Relaxed structures: amorphous Fe57Co32B11

A learned potential made each cell by melting and quenching, and DFT then relaxed it at 0 K.

A cell of the glass, with its volume free (B11Co31Fe56), relaxed in r2SCAN:
98
Lattice="10.2475 0 0 0 10.2475 0 0 0 10.2475" pbc="T T T"
Fe 8.7 10.191 0.02
Co 1.661 3.057 0.066
Co 3.497 1.56 0.331
Co 6.186 5.339 0.287
Fe 6.144 1.504 0.542
Fe 4.68 9.794 0.644
Fe 0.925 0.907 0.714
Fe 7.56 3.529 0.677
Co 8.363 7.944 0.8
Fe 5.806 7.732 0.863
Fe 9.931 4.197 1.144
Fe 0.292 6.581 1.162
Fe 4.382 3.549 1.473
Fe 8.836 1.69 1.605
Fe 2.141 4.833 1.593
Co 3.121 7.542 1.588
Co 0.726 8.794 1.608
Co 8.189 5.762 1.831
B 2.576 2.344 1.973
Fe 6.763 10.024 1.967
B 6.443 4.41 2.175
Fe 4.957 5.928 2.2
Fe 2.627 9.98 2.346
Co 0.731 2.686 2.607
Fe 9.037 9.646 2.575
Fe 4.398 1.321 2.677
Co 6.464 2.415 2.696
B 0.564 0.569 2.752
Fe 7.093 7.735 2.916
B 1.444 7.447 3.041
Fe 4.911 8.921 3.002
Fe 8.665 3.465 3.234
B 7.769 1.048 3.406
Co 0.491 5.149 3.392
Fe 9.468 7.396 3.423
Fe 2.842 5.868 3.689
Fe 2.78 3.493 3.812
Fe 5.172 4.064 3.918
Fe 7.32 5.306 3.904
B 6.152 0.651 4.027
Co 9.576 1.228 4.202
Fe 2.011 1.299 4.175
B 3.649 10.223 4.237
Co 3.034 8.229 4.29
Fe 0.741 9.344 4.326
Fe 5.051 6.655 4.443
Fe 7.763 9.707 4.805
Co 7.192 2.39 4.984
Fe 4.665 1.767 5.065
Fe 0.313 3.216 5.083
Fe 1.105 7.079 5.148
Co 9.316 5.701 5.236
Co 7.172 7.285 5.172
B 8.51 3.85 5.373
Fe 5.141 9.275 5.408
B 3.236 6.43 5.602
B 9.567 10.128 5.703
Co 4.099 4.619 5.939
Fe 6.582 4.722 6.042
Fe 1.633 4.921 6.025
Fe 9.22 8.086 6.02
Fe 2.909 0.042 6.209
Co 0.706 1.145 6.341
Fe 2.796 2.564 6.265
Fe 6.402 0.732 6.673
Fe 8.708 2.254 6.848
Fe 5.032 7.003 6.764
Fe 2.685 7.903 6.855
Co 5.535 2.899 7.101
Fe 6.881 8.573 7.109
Co 0.711 9.183 7.128
Fe 9.488 4.557 7.23
Fe 7.869 6.309 7.225
Co 0.298 6.681 7.556
Fe 8.637 10.138 7.594
Fe 0.964 3.065 7.713
Co 4.511 9.409 7.741
Co 2.902 5.788 7.814
Co 5.231 5.208 8.162
B 2.43 9.147 8.332
Co 7.354 4.202 8.444
Fe 2.27 1.011 8.513
Fe 3.302 3.472 8.501
Fe 4.782 1.232 8.594
Fe 8.825 8.011 8.672
Co 10.194 1.163 8.796
Co 7.393 1.773 8.819
Co 6.599 7.027 9.021
Fe 1.043 5.047 9.231
Fe 4.224 7.666 9.179
Fe 9.36 3.177 9.315
Fe 6.556 9.568 9.299
Co 0.416 9.106 9.455
Co 5.379 3.327 9.566
Fe 8.805 5.686 9.628
Co 1.894 7.236 9.714
Fe 3.731 5.487 10.167
Co 2.591 9.486 10.225

A cell of the glass, with its volume free (B11Co33Fe58), relaxed in r2SCAN:
102
Lattice="10.3767 0 0 0 10.3767 0 0 0 10.3767" pbc="T T T"
Co 8.517 3.675 0.338
Fe 2.049 7.469 0.432
Fe 4.278 6.602 0.674
Fe 3.167 0.216 0.819
Fe 6.773 5.542 0.82
Co 7.518 1.571 0.852
Fe 0.55 9.941 0.982
Fe 0.095 2.45 1.065
Fe 6.461 7.858 1.131
Fe 4.282 4.24 1.276
Co 8.436 9.717 1.299
Co 1.493 4.978 1.435
Fe 5.054 1.935 1.487
Fe 8.776 7.422 1.624
Fe 6.019 10.134 1.572
Fe 2.59 2.604 1.743
Fe 4.254 8.547 2.062
Co 9.339 5.074 2.195
Co 0.569 7.35 2.193
B 8.869 3.047 2.253
Fe 6.859 3.566 2.458
Co 5.22 5.778 2.723
Co 2.136 9.141 2.684
Fe 1.265 0.986 2.776
Fe 9.124 1.1 2.759
Co 2.89 6.775 2.857
Fe 3.912 0.509 3.109
Fe 7.505 6.211 3.181
Fe 0.337 3.324 3.438
Fe 2.869 4.478 3.428
Co 7.753 8.947 3.467
Fe 6.45 1.062 3.569
Fe 4.755 2.968 3.598
Fe 10.249 9.528 3.567
Co 0.755 5.652 3.731
Fe 5.717 7.81 3.822
Co 2.533 2.28 4.214
Fe 8.408 2.933 4.401
Fe 9.408 7.481 4.461
Fe 1.586 7.853 4.578
Fe 6.212 4.769 4.681
Fe 3.836 8.847 4.752
Fe 9.076 5.144 4.86
Co 4.226 6.072 4.913
Fe 2.064 0.003 4.984
Co 8.357 0.497 4.962
B 2.285 5.835 5
Fe 0.155 1.526 5.221
Fe 4.334 0.978 5.434
Co 6.163 9.681 5.399
Co 1.513 4.01 5.559
Fe 7.189 6.984 5.58
Fe 6.325 2.433 5.685
B 8.213 8.925 5.657
Fe 3.962 3.638 5.881
Fe 0.107 9.309 6.019
B 2.331 2.061 6.161
Fe 0.577 6.377 6.154
B 8.492 2.007 6.416
Fe 4.939 7.526 6.534
Fe 9.884 3.623 6.568
Co 7.608 4.306 6.629
Co 2.295 8.363 6.87
Co 5.465 5.295 7.101
Fe 2.856 5.601 7.05
Co 9.066 7.866 7.223
Fe 8.543 0.005 7.259
Co 2.051 0.456 7.334
Fe 6.325 0.748 7.371
Fe 4.341 9.649 7.53
Co 4.024 1.8 7.555
B 7.279 6.497 7.611
Fe 6.871 8.634 7.551
Co 10.272 1.542 7.691
B 0.924 4.893 7.67
Fe 9.304 5.645 7.741
Co 1.933 3.119 7.864
B 3.802 3.895 8.006
Fe 5.795 3.154 8.052
Co 0.245 9.595 8.348
Fe 1.007 7.023 8.447
Co 7.97 2.351 8.477
Fe 3.519 7.212 8.688
B 8.721 9.053 8.891
Fe 7.418 4.897 8.988
B 3.446 0.571 9.068
Fe 10.255 3.549 9.141
Co 5.82 7.155 9.082
Co 2.289 9.248 9.242
Fe 4.81 5.006 9.397
Fe 2.338 5.076 9.497
Co 8.089 7.204 9.508
Fe 5.428 1.047 9.648
Fe 1.444 1.292 9.644
Co 6.965 9.703 9.655
Fe 9.262 0.69 9.792
Co 3.602 2.683 9.803
Fe 4.583 9.02 10.016
Co 10.147 8.17 10.121
B 1.661 3.291 10.327
Co 6.183 3.284 10.345
Fe 9.977 5.744 10.369

A cell of the glass, with its volume free (B11Co31Fe56), relaxed in r2SCAN:
98
Lattice="10.2329 0 0 0 10.2329 0 0 0 10.2329" pbc="T T T"
Fe 1.829 9.194 0.24
Co 0.701 7.197 0.741
Fe 3.753 7.582 0.781
Fe 10.016 2.189 1.012
Fe 8.23 5.892 0.992
Fe 5.998 9.23 0.955
Co 7.19 2.485 1.132
Fe 0.252 4.771 1.199
Fe 4.354 5.228 1.348
Fe 3.529 0.506 1.55
Fe 2.285 3.248 1.476
B 8.563 3.812 1.606
Co 4.764 2.827 1.714
Co 8.019 7.988 1.945
Co 10.169 9.119 1.93
Co 8.301 0.213 2.055
Co 1.242 0.764 2.347
Co 5.926 6.844 2.312
Fe 6.029 0.899 2.468
Fe 6.712 4.476 2.488
Co 1.981 5.725 2.467
Fe 2.147 8.326 2.548
Fe 4.521 8.906 2.867
Co 10.048 7.013 3.032
Fe 8.519 2.368 3.215
Co 9.24 4.739 3.194
Fe 0.986 3.41 3.397
Co 3.79 4.146 3.422
Co 3.801 6.649 3.505
Co 6.696 9.076 3.611
B 2.777 10.15 3.616
Fe 2.965 1.993 3.745
Fe 7.852 6.615 3.93
Fe 5.69 2.728 4.031
Fe 8.998 9.192 4.026
Fe 5.679 5.487 4.441
Co 1.003 9.236 4.382
Fe 0.276 1.312 4.629
Fe 4.715 0.469 4.697
B 9.699 3.33 4.73
Fe 1.536 6.916 4.662
Fe 7.543 0.831 4.765
Fe 7.662 3.99 4.919
Fe 3.304 8.592 4.904
Fe 2.218 4.787 5.04
Co 5.487 7.733 5.078
Fe 9.949 5.332 5.349
B 4.129 4.649 5.461
B 7.462 8.003 5.516
Fe 2.441 0.534 5.844
Fe 9.615 7.662 5.778
Fe 3.866 2.703 5.89
B 8.26 9.434 5.991
Fe 6.318 2.164 6.315
Fe 8.88 2.281 6.286
Fe 1.114 3.23 6.279
Fe 7.583 6.006 6.283
Fe 3.649 6.511 6.298
Fe 6.224 9.674 6.382
Co 1.71 8.307 6.586
Fe 10.121 9.934 6.574
Co 5.551 4.785 6.804
B 0.883 1.366 6.886
B 7.397 3.897 6.951
Co 1.149 5.961 7.224
Co 4.01 8.765 7.207
Co 4.379 0.768 7.416
B 9.303 6.391 7.4
Fe 9.349 4.285 7.527
Co 5.822 7.198 7.48
Fe 8.109 0.429 7.645
Fe 2.98 4.529 7.569
Fe 8.023 8.109 7.667
Co 2.551 2.134 7.982
B 6.234 1.082 8.143
Co 5.013 2.981 8.145
Co 1.845 10.084 8.193
Fe 0.154 8.178 8.419
Fe 9.967 1.837 8.523
Fe 7.442 2.71 8.574
Co 7.569 5.593 8.662
Fe 2.579 7.412 8.695
Fe 6.144 9.333 8.802
Fe 4.544 5.737 8.969
B 4.645 7.911 9.071
Fe 1.065 3.707 9.178
Co 9.951 5.969 9.295
Co 3.861 9.753 9.551
Fe 3.616 3.436 9.843
Co 8.918 3.824 9.878
Fe 7.674 0.697 9.996
Fe 5.277 1.435 10.024
Co 8.428 8.373 9.986
Fe 9.986 10.189 10.027
Co 1.855 1.462 10.125
Fe 6.137 4.208 10.117
Fe 6.307 7.023 10.104
Fe 2.276 5.512 10.177

A cell of the glass, with its volume free (B11Co33Fe58), relaxed in r2SCAN:
102
Lattice="10.3777 0 0 0 10.3777 0 0 0 10.3777" pbc="T T T"
Fe 0.511 6.053 0.023
Co 6.194 7.736 0.207
Co 4.065 9.134 0.434
Fe 3.735 2.977 0.504
Co 6.133 10.051 0.543
Co 7.255 4.311 0.717
Fe 8.456 0.618 0.778
Fe 0.351 9.932 0.782
Fe 6.426 1.996 1.081
Fe 1.973 7.823 1.056
Fe 4.21 6.875 1.235
Fe 8.927 2.994 1.312
Fe 8.104 8.598 1.504
B 2.469 9.955 1.45
Fe 0.8 3.79 1.551
Co 1.94 1.577 1.749
Fe 2.846 4.981 1.741
Fe 6.676 6.219 1.89
Fe 4.296 0.833 1.951
Fe 9.234 5.429 2.034
B 1.023 5.991 1.985
Co 10.205 7.651 2.134
Fe 5.264 3.942 2.152
Fe 10.249 1.377 2.624
B 3.395 2.704 2.647
Co 5.813 8.26 2.706
Fe 6.646 0.044 2.766
Co 3.565 8.947 2.837
Fe 7.833 2.039 3.107
Fe 1.256 9.51 3.07
Co 4.771 5.979 3.344
Fe 2.395 6.983 3.39
Co 8.175 7.278 3.454
Fe 9.046 9.847 3.48
Co 7.165 4.607 3.569
Fe 9.559 3.6 3.676
Fe 5.33 2.19 3.865
Co 1.48 2.875 3.873
Fe 0.953 5.223 3.882
Co 3.387 4.22 3.973
Fe 2.789 0.931 4.055
B 4.595 7.891 4.397
Fe 4.755 10.077 4.529
Fe 0.004 7.948 4.56
Co 9.087 5.648 4.759
Fe 6.821 8.874 4.853
Co 7.279 0.725 4.963
Co 9.609 1.627 4.984
Fe 6.355 6.571 4.984
Co 0.852 10.186 5.244
Fe 2.578 8.51 5.314
Fe 7.586 3.108 5.373
Co 5.353 4.31 5.358
Fe 3.744 6.27 5.463
Co 1.389 1.976 5.986
Fe 3.775 2.584 6.004
Fe 2.202 4.417 5.985
Co 9.068 9.775 6.04
Co 10.072 4.011 6.075
Co 0.817 6.385 6.066
Fe 8.514 7.507 6.136
Co 3.173 0.134 6.424
Fe 5.547 0.941 6.476
Fe 7.667 5.192 6.499
Fe 4.978 8.356 6.597
B 10.272 0.828 6.831
Fe 8.189 1.502 7.09
Co 0.574 8.545 7.167
Fe 5.347 5.8 7.281
Fe 7.091 9.542 7.279
Fe 6.224 3.168 7.397
Co 2.772 6.833 7.462
B 2.117 2.945 7.566
B 8.584 3.625 7.586
B 8.932 8.561 7.868
Co 10.3 2.545 7.98
Co 9.479 6.222 8.01
Fe 3.695 4.314 8.079
Co 1.134 4.864 8.076
Fe 1.576 0.782 8.156
Fe 7.057 7.231 8.193
Fe 3.954 1.944 8.359
B 1.041 6.881 8.46
Fe 4.241 9.994 8.47
Co 9.549 0.096 8.614
Fe 7.399 4.842 8.807
Fe 6.437 0.891 8.891
Fe 4.456 7.489 8.966
Fe 2.083 8.745 9.048
B 5.973 8.98 8.971
Co 8.115 2.457 9.366
Fe 1.791 3.168 9.613
Co 5.652 3.158 9.604
Fe 10.115 8.151 9.637
Co 7.92 9.103 9.594
Fe 9.666 4.198 9.693
Fe 2.786 5.826 9.77
Fe 5.396 5.462 10.008
Fe 2.735 0.694 10.155
B 4.774 1.185 10.2
Co 0.095 1.738 10.312
Fe 8.349 6.491 10.354
